Relaxed structures from a DFT study of MoO2Cl2 adsorbed on bare bixbyite In2O3(111)

They can include metastable forms and reference structures, such as a clean host or a free molecule. Learned potentials proposed many of the starting structures, and made any amorphous part.

A slab (Cl2In48MoO74), relaxed in r2SCAN+rVV10 with the first 40 atoms held:
125
Lattice="14.3236 0 0 -7.1618 12.4046 0 0 0 29" pbc="T T F"
O -0.072 6.263 5
O 1.769 9.211 5
O -1.705 9.331 5
O 3.417 6.011 5.369
O -3.668 6.436 5.37
O 0.243 12.359 5.369
O 10.505 0.03 5.508
O 8.788 2.981 5.468
O 1.933 3.287 5.507
O 5.347 3.3 5.468
O 7.343 6.12 5.468
O 9.039 9.083 5.508
In -0.003 8.268 5.784
In 6.966 1.944 5.857
In 9.152 5.06 5.857
In 5.36 5.396 5.857
In -1.804 5.543 5.966
In 3.259 8.071 5.965
In -1.462 11.191 5.966
In 10.611 2.016 6.104
In 3.6 2.203 6.105
In 1.517 5.307 6.093
In 7.268 8.181 6.105
In -3.327 8.433 6.094
In 1.802 11.065 6.093
In 0.326 2.225 6.333
In -5.4 11.005 6.333
In 5.066 11.575 6.333
O 1.904 0.682 6.372
O 12.775 1.308 6.37
O 6.798 10.41 6.373
O 5.116 0.781 6.595
O 11.085 4.04 6.595
O 5.277 7.579 6.595
O -0.346 4.232 6.854
O 3.665 9.989 6.854
O -3.326 10.585 6.854
O 1.596 7.308 7.069
O -1.633 7.364 7.07
O 0.03 10.133 7.069
O 8.795 5.153 7.948
O 7.216 2.186 7.962
O 5.455 5.056 7.958
O 10.523 1.81 8.227
O 3.475 2.377 8.236
O 7.488 8.206 8.234
O 1.941 4.861 8.36
O -3.91 8.297 8.373
O 1.964 11.641 8.369
O 0.307 1.983 8.461
O -5.588 11.136 8.471
O 5.277 11.676 8.472
In 10.529 3.982 8.747
In 2.046 0.824 8.809
In 5.356 1.291 8.769
In 12.582 1.357 8.836
In 5.601 7.127 8.756
In 6.853 10.218 8.837
In 0.003 4.125 8.966
In 7.162 4.139 8.971
In -3.571 10.33 8.974
In 3.568 10.337 8.983
In 1.74 6.909 9.116
In -2.045 7.424 9.122
In 0.286 10.461 9.121
In 8.724 1.15 9.178
In 3.792 4.282 9.19
In 8.971 6.977 9.188
O -0.293 6.255 9.453
O 1.854 9.001 9.497
O -1.574 9.54 9.503
O -1.933 3.395 9.579
O 5.175 9.033 9.583
O -3.245 12.377 9.595
O 10.826 5.864 9.693
O 3.799 6.455 9.716
O 6.827 0.065 9.769
O 5.509 3.127 9.972
O 8.869 3.226 9.976
O 7.104 6.076 9.989
O 1.6 0.906 10.852
O 12.732 0.954 10.884
O 7.145 10.524 10.885
O 0.351 4.02 11.084
O -3.8 10.128 11.113
O 3.473 10.676 11.111
O 9.126 0.714 11.293
O 9.221 7.504 11.347
O 3.239 4.226 11.363
O -1.918 7.502 11.423
In -0.324 6.016 11.595
O 1.533 6.966 11.579
In 2.069 9.101 11.632
O 0.298 10.267 11.606
In -1.793 9.576 11.657
In 10.731 6.053 11.826
In 3.708 6.251 11.849
In -3.893 12.247 11.799
In 7.207 0.084 11.88
In -1.512 2.954 11.864
In 5.356 9.593 11.857
In 11.08 0.192 12.002
In 1.805 2.722 11.974
In 8.638 9.473 12.008
In 8.993 2.887 12.08
In 5.187 3.207 12.073
In 7.362 6.326 12.091
In 7.156 12.397 12.163
O 7.003 2.158 12.408
O -1.928 4.967 12.442
O 3.806 8.234 12.439
O 3.685 1.804 12.503
O 8.983 4.977 12.467
O 5.54 5.285 12.468
O 10.919 2.257 12.6
O 6.922 8.31 12.587
O -1.895 11.623 12.625
O 0.085 1.996 12.947
O -5.457 11.347 12.946
O 5.399 11.444 12.947
O 0.213 12.086 14.145
Cl -2.337 9.27 14.171
Mo -1.4 11.596 14.558
O 4.878 0.533 15.019
Cl -1.01 10.662 16.611

A slab (Cl2In48MoO74), relaxed in r2SCAN+rVV10 with the first 40 atoms held:
125
Lattice="14.3236 0 0 -7.1618 12.4046 0 0 0 29" pbc="T T F"
O -0.072 6.263 5
O 1.769 9.211 5
O -1.705 9.331 5
O 3.417 6.011 5.369
O -3.668 6.436 5.37
O 0.243 12.359 5.369
O 10.505 0.03 5.508
O 8.788 2.981 5.468
O 1.933 3.287 5.507
O 5.347 3.3 5.468
O 7.343 6.12 5.468
O 9.039 9.083 5.508
In -0.003 8.268 5.784
In 6.966 1.944 5.857
In 9.152 5.06 5.857
In 5.36 5.396 5.857
In -1.804 5.543 5.966
In 3.259 8.071 5.965
In -1.462 11.191 5.966
In 10.611 2.016 6.104
In 3.6 2.203 6.105
In 1.517 5.307 6.093
In 7.268 8.181 6.105
In -3.327 8.433 6.094
In 1.802 11.065 6.093
In 0.326 2.225 6.333
In -5.4 11.005 6.333
In 5.066 11.575 6.333
O 1.904 0.682 6.372
O 12.775 1.308 6.37
O 6.798 10.41 6.373
O 5.116 0.781 6.595
O 11.085 4.04 6.595
O 5.277 7.579 6.595
O -0.346 4.232 6.854
O 3.665 9.989 6.854
O -3.326 10.585 6.854
O 1.596 7.308 7.069
O -1.633 7.364 7.07
O 0.03 10.133 7.069
O 7.209 2.208 7.952
O 5.452 5.049 7.954
O 8.808 5.159 7.954
O 10.522 1.81 8.238
O 3.464 2.387 8.232
O 7.493 8.204 8.234
O 1.925 4.869 8.37
O -3.913 8.294 8.366
O 1.977 11.646 8.364
O 0.294 1.977 8.475
O -5.597 11.137 8.471
O 5.285 11.676 8.468
In 5.605 7.114 8.745
In 2.042 0.826 8.822
In 5.341 1.293 8.754
In 10.531 3.983 8.757
In 6.857 10.22 8.82
In 12.576 1.337 8.879
In -0.006 4.131 8.976
In 7.157 4.141 8.97
In -3.576 10.334 8.971
In 3.576 10.343 8.968
In 1.736 6.918 9.124
In -2.048 7.441 9.12
In 0.307 10.458 9.12
In 8.698 1.155 9.164
In 3.786 4.283 9.188
In 8.976 6.975 9.19
O -0.313 6.277 9.481
O 1.892 9.007 9.497
O -1.566 9.53 9.478
O -1.935 3.372 9.604
O 5.186 9.023 9.554
O -3.261 12.377 9.574
O 6.81 0.061 9.698
O 10.856 5.875 9.711
O 3.802 6.455 9.707
O 5.506 3.12 9.983
O 8.859 3.238 9.976
O 7.1 6.075 9.984
O 1.627 0.912 10.871
O 7.098 10.558 10.89
O 12.688 0.886 10.951
O 0.338 4.04 11.094
O -3.836 10.085 11.086
O 3.565 10.69 11.093
O 8.995 0.721 11.277
O 3.228 4.229 11.346
O 9.208 7.49 11.343
In -0.327 6.046 11.62
O 1.541 6.977 11.578
O -1.907 7.588 11.572
In 2.099 9.132 11.643
In -1.761 9.666 11.613
O 0.366 10.278 11.553
In 7.05 0.091 11.841
In 10.722 6.068 11.844
In 3.692 6.247 11.839
In 5.369 9.529 11.765
In -3.825 12.245 11.84
In -1.539 2.959 11.863
In 10.932 0.208 11.992
In 1.798 2.736 11.977
In 8.627 9.483 11.974
In 8.933 2.892 12.079
In 5.162 3.213 12.088
In 7.352 6.317 12.088
In 0.039 0.017 12.169
O -1.936 4.985 12.438
O 3.821 8.233 12.404
O -1.879 11.588 12.429
O 6.965 2.155 12.47
O 10.877 2.284 12.542
O 8.969 4.98 12.476
O 5.524 5.292 12.463
O 3.659 1.835 12.564
O 6.923 8.31 12.555
O 0.061 2.012 12.931
O -5.445 11.341 12.926
O 5.471 11.365 13.043
O 3.114 11.708 13.89
Mo 4.566 11.286 14.84
O 4.574 9.636 15.111
Cl 6.612 12.232 15.464
Cl 3.717 12.109 16.813

A slab (Cl2In48MoO74), relaxed in r2SCAN+rVV10 with the first 40 atoms held:
125
Lattice="14.3236 0 0 -7.1618 12.4046 0 0 0 29" pbc="T T F"
O -0.072 6.263 5
O 1.769 9.211 5
O -1.705 9.331 5
O 3.417 6.011 5.369
O -3.668 6.436 5.37
O 0.243 12.359 5.369
O 10.505 0.03 5.508
O 8.788 2.981 5.468
O 1.933 3.287 5.507
O 5.347 3.3 5.468
O 7.343 6.12 5.468
O 9.039 9.083 5.508
In -0.003 8.268 5.784
In 6.966 1.944 5.857
In 9.152 5.06 5.857
In 5.36 5.396 5.857
In -1.804 5.543 5.966
In 3.259 8.071 5.965
In -1.462 11.191 5.966
In 10.611 2.016 6.104
In 3.6 2.203 6.105
In 1.517 5.307 6.093
In 7.268 8.181 6.105
In -3.327 8.433 6.094
In 1.802 11.065 6.093
In 0.326 2.225 6.333
In -5.4 11.005 6.333
In 5.066 11.575 6.333
O 1.904 0.682 6.372
O 12.775 1.308 6.37
O 6.798 10.41 6.373
O 5.116 0.781 6.595
O 11.085 4.04 6.595
O 5.277 7.579 6.595
O -0.346 4.232 6.854
O 3.665 9.989 6.854
O -3.326 10.585 6.854
O 1.596 7.308 7.069
O -1.633 7.364 7.07
O 0.03 10.133 7.069
O 7.238 2.21 7.94
O 5.438 5.057 7.966
O 8.809 5.148 7.958
O 10.532 1.812 8.238
O 3.466 2.38 8.226
O 7.479 8.201 8.235
O -3.923 8.284 8.349
O 1.936 4.872 8.358
O 1.977 11.614 8.38
O 0.314 2.01 8.477
O -5.615 11.143 8.467
O 5.271 11.675 8.471
In 5.346 1.283 8.742
In 2.039 0.827 8.846
In 12.592 1.36 8.841
In 10.537 3.981 8.758
In 5.598 7.116 8.761
In 6.836 10.212 8.834
In 7.167 4.123 8.974
In 0.017 4.161 9.011
In -3.608 10.331 8.969
In 3.569 10.315 8.984
In 1.802 6.918 9.06
In -2.037 7.445 9.127
In 0.279 10.452 9.123
In 8.722 1.135 9.188
In 3.799 4.251 9.188
In 8.971 6.975 9.172
O -1.616 9.527 9.449
O -1.908 3.418 9.593
O -0.206 6.369 9.603
O 1.872 8.939 9.581
O 5.161 9.007 9.579
O -3.264 12.373 9.575
O 6.828 0.102 9.678
O 10.866 5.88 9.698
O 3.783 6.433 9.78
O 5.54 3.084 9.976
O 8.879 3.212 9.991
O 7.097 6.062 9.978
O 1.621 0.928 10.893
O 12.715 0.963 10.889
O 7.09 10.524 10.881
O -3.884 10.082 11.083
O 3.516 10.676 11.103
O 0.374 4.132 11.153
O 9.059 0.665 11.334
O 3.292 4.166 11.289
O 9.183 7.479 11.34
O 0.265 10.352 11.354
O -1.986 7.59 11.548
In -1.808 9.674 11.597
In -0.409 6.079 11.725
In 2.026 9.283 11.717
In 7.039 0.067 11.819
In 10.701 6.058 11.832
In -1.527 2.963 11.878
In 3.959 6.106 11.906
In 5.312 9.567 11.877
In -3.867 12.231 11.865
In 11.061 0.188 12.015
In 1.811 2.757 12.026
In 8.582 9.472 11.976
In 8.97 2.84 12.092
In 5.193 3.102 12.085
In 7.415 6.293 12.079
In 7.146 12.402 12.162
O 3.699 8.114 12.398
O -1.915 11.588 12.43
O 7.002 2.094 12.486
O 9.003 4.937 12.47
O -1.989 4.96 12.465
O 5.699 5.141 12.483
O 1.072 7.376 12.465
O 6.867 8.268 12.546
O 3.649 1.811 12.611
O 10.906 2.24 12.601
O 0.062 2.013 12.937
O -5.494 11.327 12.943
O 5.387 11.434 12.95
O 2.726 5.656 13.703
Mo 1.982 7.169 14.192
Cl 1.564 9.752 14.184
O 0.715 6.73 15.186
Cl 3.614 7.804 15.665

A slab (Cl2In48MoO74), relaxed in r2SCAN+rVV10 with the first 40 atoms held:
125
Lattice="14.3236 0 0 -7.1618 12.4046 0 0 0 29" pbc="T T F"
O -0.072 6.263 5
O 1.769 9.211 5
O -1.705 9.331 5
O 3.417 6.011 5.369
O -3.668 6.436 5.37
O 0.243 12.359 5.369
O 10.505 0.03 5.508
O 8.788 2.981 5.468
O 1.933 3.287 5.507
O 5.347 3.3 5.468
O 7.343 6.12 5.468
O 9.039 9.083 5.508
In -0.003 8.268 5.784
In 6.966 1.944 5.857
In 9.152 5.06 5.857
In 5.36 5.396 5.857
In -1.804 5.543 5.966
In 3.259 8.071 5.965
In -1.462 11.191 5.966
In 10.611 2.016 6.104
In 3.6 2.203 6.105
In 1.517 5.307 6.093
In 7.268 8.181 6.105
In -3.327 8.433 6.094
In 1.802 11.065 6.093
In 0.326 2.225 6.333
In -5.4 11.005 6.333
In 5.066 11.575 6.333
O 1.904 0.682 6.372
O 12.775 1.308 6.37
O 6.798 10.41 6.373
O 5.116 0.781 6.595
O 11.085 4.04 6.595
O 5.277 7.579 6.595
O -0.346 4.232 6.854
O 3.665 9.989 6.854
O -3.326 10.585 6.854
O 1.596 7.308 7.069
O -1.633 7.364 7.07
O 0.03 10.133 7.069
O 7.223 2.193 7.954
O 5.466 5.053 7.952
O 8.805 5.155 7.954
O 10.518 1.809 8.233
O 3.465 2.382 8.239
O 7.494 8.206 8.232
O 1.932 4.865 8.364
O -3.91 8.298 8.371
O 1.975 11.642 8.366
O 0.304 1.985 8.468
O -5.599 11.157 8.475
O 5.278 11.68 8.47
In 10.517 3.99 8.744
In 5.343 1.29 8.757
In 12.58 1.352 8.821
In 5.608 7.129 8.754
In 6.853 10.219 8.822
In 2.029 0.84 8.879
In 0.004 4.132 8.968
In 7.166 4.132 8.97
In -3.584 10.341 8.977
In 3.573 10.331 8.971
In 1.739 6.905 9.12
In -2.041 7.438 9.125
In 0.304 10.454 9.119
In 8.712 1.139 9.19
In 3.81 4.291 9.165
In 8.975 6.98 9.188
O -0.311 6.259 9.497
O 1.871 8.992 9.478
O -1.572 9.533 9.481
O -1.944 3.398 9.554
O 5.185 9.036 9.574
O -3.277 12.391 9.604
O 6.819 0.062 9.712
O 10.848 5.881 9.707
O 3.807 6.473 9.698
O 5.534 3.109 9.976
O 8.87 3.214 9.984
O 7.108 6.072 9.983
O 12.753 0.974 10.891
O 7.135 10.536 10.871
O 1.582 0.969 10.951
O 0.311 3.968 11.093
O -3.835 10.088 11.094
O 3.487 10.681 11.085
O 9.041 0.681 11.343
O 3.285 4.25 11.278
O 9.208 7.491 11.346
In -0.306 6.017 11.643
O 1.553 6.945 11.554
O -1.893 7.578 11.577
In 2.087 9.092 11.613
In -1.765 9.661 11.62
O 0.36 10.258 11.572
In 7.053 0.081 11.844
In -1.598 2.987 11.764
In 10.723 6.08 11.839
In 3.712 6.249 11.841
In 5.352 9.591 11.84
In -3.833 12.254 11.863
In 11.057 0.188 11.975
In 1.873 2.829 11.994
In 8.629 9.476 11.977
In 8.952 2.875 12.088
In 5.196 3.219 12.08
In 7.36 6.324 12.088
In 7.153 12.359 12.169
O -1.945 4.975 12.404
O 3.811 8.234 12.429
O -1.879 11.585 12.439
O 3.698 1.839 12.542
O 6.987 2.143 12.477
O 8.979 4.971 12.463
O 5.543 5.292 12.47
O 10.894 2.25 12.555
O 6.918 8.314 12.564
O -5.453 11.342 12.932
O 5.379 11.445 12.926
O -0.059 1.982 13.043
O 1.416 3.849 13.892
Mo 0.323 2.804 14.84
O -1.108 3.626 15.112
Cl 0.109 0.559 15.461
Cl 1.459 3.122 16.814

A slab (Cl2In48MoO74), relaxed in r2SCAN+rVV10 with the first 40 atoms held:
125
Lattice="14.3236 0 0 -7.1618 12.4046 0 0 0 29" pbc="T T F"
O -0.072 6.263 5
O 1.769 9.211 5
O -1.705 9.331 5
O 3.417 6.011 5.369
O -3.668 6.436 5.37
O 0.243 12.359 5.369
O 10.505 0.03 5.508
O 8.788 2.981 5.468
O 1.933 3.287 5.507
O 5.347 3.3 5.468
O 7.343 6.12 5.468
O 9.039 9.083 5.508
In -0.003 8.268 5.784
In 6.966 1.944 5.857
In 9.152 5.06 5.857
In 5.36 5.396 5.857
In -1.804 5.543 5.966
In 3.259 8.071 5.965
In -1.462 11.191 5.966
In 10.611 2.016 6.104
In 3.6 2.203 6.105
In 1.517 5.307 6.093
In 7.268 8.181 6.105
In -3.327 8.433 6.094
In 1.802 11.065 6.093
In 0.326 2.225 6.333
In -5.4 11.005 6.333
In 5.066 11.575 6.333
O 1.904 0.682 6.372
O 12.775 1.308 6.37
O 6.798 10.41 6.373
O 5.116 0.781 6.595
O 11.085 4.04 6.595
O 5.277 7.579 6.595
O -0.346 4.232 6.854
O 3.665 9.989 6.854
O -3.326 10.585 6.854
O 1.596 7.308 7.069
O -1.633 7.364 7.07
O 0.03 10.133 7.069
O 7.237 2.189 7.948
O 5.478 5.053 7.948
O 8.805 5.157 7.953
O 10.521 1.811 8.231
O 3.471 2.377 8.232
O 7.489 8.196 8.23
O 1.929 4.866 8.347
O -3.909 8.3 8.381
O 1.977 11.651 8.36
O 0.306 1.984 8.47
O -5.599 11.169 8.479
O 5.284 11.684 8.474
In 10.511 3.997 8.736
In 5.349 1.286 8.756
In 12.58 1.358 8.796
In 5.588 7.121 8.774
In 6.853 10.204 8.794
In 2.036 0.855 8.888
In 0.017 4.133 8.97
In 7.173 4.127 8.971
In -3.588 10.342 8.985
In 3.571 10.337 8.967
In 3.82 4.297 9.132
In 1.741 6.91 9.128
In -2.035 7.429 9.131
In 0.302 10.456 9.116
In 8.715 1.141 9.188
In 8.972 6.981 9.195
O -1.948 3.402 9.532
O -0.325 6.228 9.512
O 1.877 9.016 9.455
O -1.576 9.532 9.486
O 5.182 9.041 9.567
O -3.283 12.399 9.625
O 6.823 0.059 9.713
O 10.842 5.88 9.715
O 3.802 6.461 9.727
O 5.566 3.086 9.964
O 8.881 3.211 9.986
O 7.111 6.069 9.984
O 7.152 10.493 10.841
O 12.769 1.002 10.887
O 1.58 1.018 10.976
O 0.283 3.914 11.116
O -3.839 10.098 11.112
O 3.5 10.684 11.088
O 3.305 4.176 11.175
O 9.056 0.685 11.348
O 1.526 6.987 11.439
O 9.201 7.489 11.355
O -1.887 7.576 11.592
In 2.093 9.095 11.594
In -1.762 9.66 11.625
O 0.363 10.266 11.572
In -1.637 3.021 11.705
In -0.282 6.003 11.683
In 7.061 0.076 11.845
In 10.719 6.091 11.846
In 5.342 9.554 11.834
In 3.596 6.168 11.927
In -3.831 12.268 11.886
In 11.068 0.184 11.98
In 8.633 9.464 11.992
In 7.164 12.323 12.023
In 1.891 2.878 12.063
In 8.951 2.873 12.09
In 5.193 3.209 12.06
In 7.328 6.308 12.091
O -1.952 4.977 12.414
O 3.792 8.204 12.414
O -1.879 11.589 12.443
O 6.987 2.134 12.477
O 8.972 4.968 12.463
O 5.514 5.274 12.464
O 3.684 1.848 12.603
O 10.91 2.249 12.562
O 6.918 8.309 12.576
O -5.482 11.361 12.929
O 5.424 11.448 12.885
O -0.022 1.967 13.166
Cl 1.891 4.864 13.774
Mo -0.304 2.128 15.017
O -0.985 3.634 15.341
O 12.9 0.967 15.493
Cl 1.64 1.836 16.133

A slab (Cl2In48MoO74), relaxed in r2SCAN+rVV10 with the first 40 atoms held:
125
Lattice="14.3236 0 0 -7.1618 12.4046 0 0 0 29" pbc="T T F"
O -0.072 6.263 5
O 1.769 9.211 5
O -1.705 9.331 5
O 3.417 6.011 5.369
O -3.668 6.436 5.37
O 0.243 12.359 5.369
O 10.505 0.03 5.508
O 8.788 2.981 5.468
O 1.933 3.287 5.507
O 5.347 3.3 5.468
O 7.343 6.12 5.468
O 9.039 9.083 5.508
In -0.003 8.268 5.784
In 6.966 1.944 5.857
In 9.152 5.06 5.857
In 5.36 5.396 5.857
In -1.804 5.543 5.966
In 3.259 8.071 5.965
In -1.462 11.191 5.966
In 10.611 2.016 6.104
In 3.6 2.203 6.105
In 1.517 5.307 6.093
In 7.268 8.181 6.105
In -3.327 8.433 6.094
In 1.802 11.065 6.093
In 0.326 2.225 6.333
In -5.4 11.005 6.333
In 5.066 11.575 6.333
O 1.904 0.682 6.372
O 12.775 1.308 6.37
O 6.798 10.41 6.373
O 5.116 0.781 6.595
O 11.085 4.04 6.595
O 5.277 7.579 6.595
O -0.346 4.232 6.854
O 3.665 9.989 6.854
O -3.326 10.585 6.854
O 1.596 7.308 7.069
O -1.633 7.364 7.07
O 0.03 10.133 7.069
O 7.218 2.216 7.942
O 5.465 5.042 7.943
O 8.802 5.156 7.949
O 10.523 1.808 8.238
O 3.473 2.389 8.22
O 7.489 8.209 8.236
O 1.928 4.865 8.361
O -3.92 8.29 8.353
O 1.983 11.639 8.38
O 0.296 1.977 8.47
O -5.61 11.133 8.48
O 5.275 11.678 8.476
In 5.611 7.103 8.728
In 2.057 0.829 8.777
In 5.354 1.285 8.756
In 12.579 1.347 8.844
In 10.531 3.981 8.752
In 6.848 10.224 8.81
In -0.001 4.136 8.973
In 7.161 4.136 8.966
In -3.567 10.323 8.976
In 3.562 10.336 8.983
In 1.743 6.92 9.126
In -2.046 7.451 9.125
In 8.689 1.152 9.162
In 3.795 4.28 9.162
In 8.978 6.971 9.178
In 0.298 10.456 9.155
O -0.308 6.267 9.46
O 1.926 9.001 9.52
O 5.188 9.021 9.535
O -1.587 9.537 9.484
O -3.273 12.376 9.537
O -1.933 3.361 9.612
O 6.832 0.095 9.706
O 10.848 5.863 9.695
O 3.816 6.443 9.678
O 5.507 3.119 9.97
O 8.866 3.236 9.973
O 7.1 6.073 9.979
O 1.655 0.963 10.829
O 12.716 0.879 10.933
O 7.034 10.576 10.922
O 0.337 4.043 11.095
O -3.861 10.078 11.087
O 3.613 10.688 11.168
O 9.025 0.726 11.286
O 3.241 4.22 11.314
O 9.196 7.489 11.328
O 0.359 10.284 11.448
O 1.553 6.94 11.537
O -1.935 7.56 11.472
In -0.334 6.062 11.603
In 2.082 9.087 11.703
In 5.367 9.431 11.712
In -1.77 9.661 11.668
In 10.734 6.083 11.824
In 3.706 6.21 11.807
In -3.825 12.274 11.799
In 7.071 0.101 11.897
In 10.951 0.256 11.919
In -1.524 2.984 11.864
In 0.098 0.072 12.048
In 1.812 2.77 11.981
In 8.628 9.491 11.968
In 8.939 2.911 12.073
In 5.175 3.203 12.076
In 7.368 6.306 12.079
O -1.923 11.662 12.291
O -1.93 4.991 12.449
O 3.869 8.167 12.355
O 6.986 2.195 12.454
O 10.891 2.28 12.549
O 8.995 4.989 12.485
O 5.545 5.278 12.458
O 3.645 1.862 12.587
O 6.946 8.31 12.57
O 0.072 2.012 12.923
O -5.471 11.379 12.894
Cl 5.295 11.468 13.649
O 1.673 9.248 13.907
O -1.129 9.401 13.87
O 0.481 11.78 13.989
Mo 0.308 10.134 14.515
Cl 0.267 10.03 16.762
